Relaxed structures from a DFT study of MoCl5 adsorbed on Mo(110) precovered with 5.3 Cl per nm²

They can include metastable forms and reference structures, such as a clean host or a free molecule. Learned potentials proposed many of the starting structures, and made any amorphous part.

A slab (Cl11Mo65, net moment 0.6 μB), relaxed in rev-vdW-DF2 with the first 32 atoms held:
76
Lattice="10.9074 0 0 -3.6358 10.2836 0 0 0 25" pbc="T T F"
Mo 0 0 6
Mo 2.727 0 6
Mo 5.454 0 6
Mo 8.181 0 6
Mo -0.909 2.571 6
Mo 1.818 2.571 6
Mo 4.545 2.571 6
Mo 7.272 2.571 6
Mo -1.818 5.142 6
Mo 0.909 5.142 6
Mo 3.636 5.142 6
Mo 6.363 5.142 6
Mo -2.727 7.713 6
Mo 0 7.713 6
Mo 2.727 7.713 6
Mo 5.454 7.713 6
Mo 0.909 1.285 8.226
Mo 3.636 1.285 8.226
Mo 6.363 1.285 8.226
Mo 9.089 1.285 8.226
Mo 0 3.856 8.226
Mo 2.727 3.856 8.226
Mo 5.454 3.856 8.226
Mo 8.181 3.856 8.226
Mo -0.909 6.427 8.226
Mo 1.818 6.427 8.226
Mo 4.545 6.427 8.226
Mo 7.272 6.427 8.226
Mo -1.818 8.998 8.226
Mo 0.909 8.998 8.226
Mo 3.636 8.998 8.226
Mo 6.363 8.998 8.226
Mo 2.743 0.021 10.437
Mo 8.182 -0.001 10.419
Mo -0.902 2.567 10.448
Mo 7.279 2.565 10.441
Mo 6.348 5.119 10.437
Mo -1.82 5.168 10.445
Mo -0.025 7.706 10.445
Mo 2.733 7.708 10.448
Mo 8.179 7.714 10.415
Mo 1.826 10.279 10.441
Mo 0.023 0.007 10.478
Mo 1.819 2.579 10.517
Mo 4.563 2.558 10.542
Mo 3.629 5.138 10.517
Mo 0.882 5.161 10.472
Mo 5.455 7.689 10.478
Mo 8.177 3.842 12.544
Mo 0.921 9.006 12.544
Mo 9.126 1.264 12.575
Mo 2.702 3.874 12.629
Mo 7.254 6.413 12.643
Mo -1.811 9.02 12.643
Mo 3.669 8.972 12.575
Mo 6.369 8.993 12.629
Mo 0.956 1.241 12.703
Mo 6.517 1.176 12.703
Mo 3.636 1.326 12.701
Mo 5.416 3.843 12.701
Mo -0.137 3.893 12.662
Mo 4.602 6.398 12.703
Mo 1.738 6.544 12.662
Mo -1.017 6.503 12.754
Cl 5.047 0.12 14.532
Cl 7.023 2.914 14.532
Cl 1.364 4.82 14.476
Cl -0.467 2.175 14.556
Cl 3.888 3.035 14.611
Cl 3.248 7.428 14.556
Mo 7.9 7.91 14.839
Cl 6.263 6.059 14.892
Cl -1.808 10.07 14.893
Cl 5.912 9.317 15.012
Cl -1.049 6.526 15.207
Cl 7.839 7.953 17.23

A slab (Cl11Mo65), relaxed in rev-vdW-DF2 with the first 32 atoms held:
76
Lattice="10.9074 0 0 -3.6358 10.2836 0 0 0 25" pbc="T T F"
Mo 0 0 6
Mo 2.727 0 6
Mo 5.454 0 6
Mo 8.181 0 6
Mo -0.909 2.571 6
Mo 1.818 2.571 6
Mo 4.545 2.571 6
Mo 7.272 2.571 6
Mo -1.818 5.142 6
Mo 0.909 5.142 6
Mo 3.636 5.142 6
Mo 6.363 5.142 6
Mo -2.727 7.713 6
Mo 0 7.713 6
Mo 2.727 7.713 6
Mo 5.454 7.713 6
Mo 0.909 1.285 8.226
Mo 3.636 1.285 8.226
Mo 6.363 1.285 8.226
Mo 9.089 1.285 8.226
Mo 0 3.856 8.226
Mo 2.727 3.856 8.226
Mo 5.454 3.856 8.226
Mo 8.181 3.856 8.226
Mo -0.909 6.427 8.226
Mo 1.818 6.427 8.226
Mo 4.545 6.427 8.226
Mo 7.272 6.427 8.226
Mo -1.818 8.998 8.226
Mo 0.909 8.998 8.226
Mo 3.636 8.998 8.226
Mo 6.363 8.998 8.226
Mo 2.743 0.022 10.437
Mo 8.181 0 10.419
Mo -0.902 2.567 10.449
Mo 7.278 2.565 10.441
Mo 6.348 5.119 10.437
Mo -1.82 5.167 10.443
Mo -0.024 7.706 10.442
Mo 2.733 7.708 10.449
Mo 8.179 7.714 10.415
Mo 1.826 10.28 10.441
Mo 0.023 0.008 10.478
Mo 1.819 2.58 10.518
Mo 4.563 2.558 10.543
Mo 3.628 5.138 10.518
Mo 0.883 5.16 10.472
Mo 5.454 7.689 10.478
Mo 8.174 3.841 12.543
Mo 0.921 9.009 12.543
Mo 9.125 1.263 12.576
Mo 2.699 3.876 12.629
Mo 7.253 6.414 12.64
Mo -1.811 9.02 12.639
Mo 3.668 8.973 12.576
Mo 6.367 8.995 12.629
Mo 0.957 1.24 12.709
Mo 6.519 1.175 12.706
Mo 3.636 1.326 12.703
Mo 5.415 3.843 12.702
Mo -0.141 3.897 12.666
Mo 4.604 6.396 12.708
Mo -1.01 6.499 12.744
Mo 1.732 6.547 12.666
Cl 5.048 0.119 14.534
Cl 7.023 2.916 14.533
Cl 1.365 4.82 14.48
Cl -0.469 2.18 14.554
Cl 3.888 3.035 14.61
Cl 3.245 7.426 14.555
Mo 7.901 7.915 14.812
Cl 6.254 6.065 14.887
Cl -1.816 10.091 14.882
Cl 5.911 9.319 15.011
Cl -1.053 6.529 15.194
Cl 7.853 7.956 17.206

A slab (Cl11Mo65, net moment 0.7 μB), relaxed in rev-vdW-DF2 with the first 32 atoms held:
76
Lattice="10.9074 0 0 -3.6358 10.2836 0 0 0 25" pbc="T T F"
Mo 0 0 6
Mo 2.727 0 6
Mo 5.454 0 6
Mo 8.181 0 6
Mo -0.909 2.571 6
Mo 1.818 2.571 6
Mo 4.545 2.571 6
Mo 7.272 2.571 6
Mo -1.818 5.142 6
Mo 0.909 5.142 6
Mo 3.636 5.142 6
Mo 6.363 5.142 6
Mo -2.727 7.713 6
Mo 0 7.713 6
Mo 2.727 7.713 6
Mo 5.454 7.713 6
Mo 0.909 1.285 8.226
Mo 3.636 1.285 8.226
Mo 6.363 1.285 8.226
Mo 9.089 1.285 8.226
Mo 0 3.856 8.226
Mo 2.727 3.856 8.226
Mo 5.454 3.856 8.226
Mo 8.181 3.856 8.226
Mo -0.909 6.427 8.226
Mo 1.818 6.427 8.226
Mo 4.545 6.427 8.226
Mo 7.272 6.427 8.226
Mo -1.818 8.998 8.226
Mo 0.909 8.998 8.226
Mo 3.636 8.998 8.226
Mo 6.363 8.998 8.226
Mo 2.743 0.042 10.448
Mo 7.292 2.562 10.432
Mo 9.997 2.566 10.439
Mo 8.169 7.718 10.427
Mo 1.831 10.266 10.429
Mo 4.551 10.275 10.402
Mo 0.014 0.007 10.481
Mo 1.79 2.583 10.472
Mo 4.561 2.567 10.496
Mo 3.62 5.141 10.533
Mo 6.34 5.126 10.489
Mo 0.891 5.152 10.474
Mo 9.074 5.172 10.459
Mo -0.021 7.71 10.463
Mo 2.733 7.703 10.451
Mo 5.472 7.689 10.475
Mo 9.095 1.224 12.536
Mo 3.593 1.366 12.59
Mo 5.513 3.812 12.612
Mo 8.21 3.856 12.581
Mo -0.095 3.953 12.624
Mo 0.939 9.015 12.567
Mo 3.679 8.975 12.55
Mo -1.824 9.054 12.635
Mo 6.428 1.196 12.684
Mo 0.893 1.288 12.697
Mo 2.802 3.799 12.716
Mo 4.506 6.396 12.72
Mo 1.688 6.514 12.675
Mo 6.368 8.932 12.686
Mo 7.246 6.43 12.763
Mo -1.022 6.56 12.752
Cl 4.889 0.338 14.507
Cl -0.62 2.206 14.514
Cl 6.966 2.845 14.525
Cl 1.347 4.693 14.498
Cl 4.33 4.608 14.589
Cl 3.163 7.587 14.55
Cl 1.802 0.093 14.787
Mo -2.75 8.056 14.892
Cl 6.011 9.218 15.085
Cl 7.033 6 15.177
Cl -0.72 6.768 15.181
Cl -2.587 8.365 17.255

A slab (Cl11Mo65), relaxed in rev-vdW-DF2 with the first 32 atoms held:
76
Lattice="10.9074 0 0 -3.6358 10.2836 0 0 0 25" pbc="T T F"
Mo 0 0 6
Mo 2.727 0 6
Mo 5.454 0 6
Mo 8.181 0 6
Mo -0.909 2.571 6
Mo 1.818 2.571 6
Mo 4.545 2.571 6
Mo 7.272 2.571 6
Mo -1.818 5.142 6
Mo 0.909 5.142 6
Mo 3.636 5.142 6
Mo 6.363 5.142 6
Mo -2.727 7.713 6
Mo 0 7.713 6
Mo 2.727 7.713 6
Mo 5.454 7.713 6
Mo 0.909 1.285 8.226
Mo 3.636 1.285 8.226
Mo 6.363 1.285 8.226
Mo 9.089 1.285 8.226
Mo 0 3.856 8.226
Mo 2.727 3.856 8.226
Mo 5.454 3.856 8.226
Mo 8.181 3.856 8.226
Mo -0.909 6.427 8.226
Mo 1.818 6.427 8.226
Mo 4.545 6.427 8.226
Mo 7.272 6.427 8.226
Mo -1.818 8.998 8.226
Mo 0.909 8.998 8.226
Mo 3.636 8.998 8.226
Mo 6.363 8.998 8.226
Mo 2.744 0.021 10.437
Mo 8.181 0 10.419
Mo -0.903 2.567 10.449
Mo 7.278 2.565 10.441
Mo 6.347 5.119 10.437
Mo -1.82 5.167 10.442
Mo -0.024 7.706 10.443
Mo 2.732 7.708 10.449
Mo 8.179 7.714 10.415
Mo 1.826 10.28 10.441
Mo 0.023 0.008 10.478
Mo 1.819 2.58 10.518
Mo 4.563 2.558 10.543
Mo 3.628 5.138 10.519
Mo 0.883 5.16 10.472
Mo 5.454 7.689 10.478
Mo 8.175 3.841 12.543
Mo 0.921 9.009 12.543
Mo 9.125 1.264 12.576
Mo 2.7 3.876 12.629
Mo 7.254 6.414 12.639
Mo -1.812 9.02 12.641
Mo 3.669 8.973 12.576
Mo 6.368 8.995 12.629
Mo 0.96 1.24 12.708
Mo 6.519 1.175 12.706
Mo 3.635 1.327 12.702
Mo 5.416 3.841 12.703
Mo -0.141 3.897 12.666
Mo 4.603 6.398 12.709
Mo -1.011 6.499 12.744
Mo 1.732 6.546 12.665
Cl 5.044 0.121 14.533
Cl 7.026 2.913 14.534
Cl 1.365 4.82 14.48
Cl -0.464 2.176 14.555
Cl 3.888 3.036 14.61
Cl 3.24 7.43 14.554
Mo 7.894 7.905 14.812
Cl 6.234 6.059 14.877
Cl -1.814 10.07 14.892
Cl 5.909 9.316 15.01
Cl -1.053 6.528 15.194
Cl 7.834 7.929 17.206

A slab (Cl11Mo65, net moment 0.5 μB), relaxed in rev-vdW-DF2 with the first 32 atoms held:
76
Lattice="10.9074 0 0 -3.6358 10.2836 0 0 0 25" pbc="T T F"
Mo 0 0 6
Mo 2.727 0 6
Mo 5.454 0 6
Mo 8.181 0 6
Mo -0.909 2.571 6
Mo 1.818 2.571 6
Mo 4.545 2.571 6
Mo 7.272 2.571 6
Mo -1.818 5.142 6
Mo 0.909 5.142 6
Mo 3.636 5.142 6
Mo 6.363 5.142 6
Mo -2.727 7.713 6
Mo 0 7.713 6
Mo 2.727 7.713 6
Mo 5.454 7.713 6
Mo 0.909 1.285 8.226
Mo 3.636 1.285 8.226
Mo 6.363 1.285 8.226
Mo 9.089 1.285 8.226
Mo 0 3.856 8.226
Mo 2.727 3.856 8.226
Mo 5.454 3.856 8.226
Mo 8.181 3.856 8.226
Mo -0.909 6.427 8.226
Mo 1.818 6.427 8.226
Mo 4.545 6.427 8.226
Mo 7.272 6.427 8.226
Mo -1.818 8.998 8.226
Mo 0.909 8.998 8.226
Mo 3.636 8.998 8.226
Mo 6.363 8.998 8.226
Mo 2.718 0.014 10.424
Mo -0.897 2.565 10.431
Mo 1.814 2.558 10.427
Mo 6.35 5.124 10.401
Mo -2.713 7.715 10.441
Mo 7.264 10.247 10.449
Mo 5.468 0.016 10.491
Mo 4.513 2.565 10.502
Mo 7.274 2.559 10.486
Mo 3.621 5.139 10.49
Mo 9.08 5.149 10.459
Mo 0.928 5.153 10.457
Mo 0.008 7.721 10.49
Mo 2.72 7.716 10.455
Mo 5.463 7.697 10.48
Mo 4.569 10.267 10.489
Mo 0.909 1.277 12.537
Mo 6.374 1.323 12.62
Mo -0.043 3.835 12.559
Mo 8.177 3.871 12.59
Mo 4.528 6.479 12.574
Mo 0.847 9.101 12.573
Mo 3.675 1.27 12.707
Mo 9.211 1.269 12.68
Mo 2.58 3.889 12.695
Mo 5.552 3.877 12.668
Mo -0.917 6.438 12.684
Mo 1.847 6.444 12.736
Mo 7.298 6.374 12.66
Mo 3.703 8.911 12.682
Mo 6.46 8.946 12.725
Mo -1.772 9.027 12.712
Cl 7.688 0.404 14.49
Cl 2.096 2.023 14.538
Cl 5.749 5.624 14.537
Cl 5.179 2.271 14.583
Cl 9.463 3.078 14.557
Cl 1.989 8.284 14.555
Cl 2.514 5.177 14.786
Mo 8.155 7.322 14.872
Cl -0.625 6.154 15.076
Cl -1.389 9.233 15.125
Cl 6.287 8.802 15.197
Cl 7.743 6.425 17.009

A slab (Cl6Mo64), relaxed in rev-vdW-DF2 with the first 32 atoms held:
70
Lattice="10.9074 0 0 -3.6358 10.2836 0 0 0 25" pbc="T T F"
Mo 0 0 6
Mo 2.727 0 6
Mo 5.454 0 6
Mo 8.181 0 6
Mo -0.909 2.571 6
Mo 1.818 2.571 6
Mo 4.545 2.571 6
Mo 7.272 2.571 6
Mo -1.818 5.142 6
Mo 0.909 5.142 6
Mo 3.636 5.142 6
Mo 6.363 5.142 6
Mo -2.727 7.713 6
Mo 0 7.713 6
Mo 2.727 7.713 6
Mo 5.454 7.713 6
Mo 0.909 1.285 8.226
Mo 3.636 1.285 8.226
Mo 6.363 1.285 8.226
Mo 9.089 1.285 8.226
Mo 0 3.856 8.226
Mo 2.727 3.856 8.226
Mo 5.454 3.856 8.226
Mo 8.181 3.856 8.226
Mo -0.909 6.427 8.226
Mo 1.818 6.427 8.226
Mo 4.545 6.427 8.226
Mo 7.272 6.427 8.226
Mo -1.818 8.998 8.226
Mo 0.909 8.998 8.226
Mo 3.636 8.998 8.226
Mo 6.363 8.998 8.226
Mo 8.163 0.013 10.435
Mo -1.786 5.145 10.445
Mo 6.383 5.141 10.437
Mo 0.892 5.154 10.436
Mo -2.722 7.709 10.44
Mo 0.008 7.682 10.445
Mo -0.902 10.265 10.438
Mo 5.453 0.003 10.476
Mo 10.897 0.007 10.468
Mo 1.816 2.563 10.479
Mo 4.566 2.556 10.539
Mo 7.268 2.57 10.476
Mo 9.997 2.567 10.462
Mo 3.642 5.146 10.479
Mo 2.73 7.715 10.462
Mo 5.444 7.72 10.468
Mo 2.642 3.916 12.54
Mo 1.024 1.208 12.629
Mo 9.139 1.259 12.645
Mo 8.139 3.877 12.56
Mo 4.656 6.345 12.628
Mo 7.274 6.431 12.583
Mo -0.962 6.464 12.593
Mo -1.82 8.995 12.583
Mo 0.875 9.03 12.56
Mo 3.678 8.961 12.645
Mo 6.369 8.994 12.573
Mo 6.531 1.166 12.718
Mo -0.026 3.845 12.704
Mo 1.82 6.456 12.704
Mo 3.586 1.318 12.767
Mo 5.406 3.893 12.767
Cl 4.95 0.155 14.574
Cl -0.259 2.053 14.574
Cl 6.957 2.993 14.574
Cl 3.703 3.166 14.595
Cl 0.212 5.635 14.578
Cl 3.431 7.272 14.574
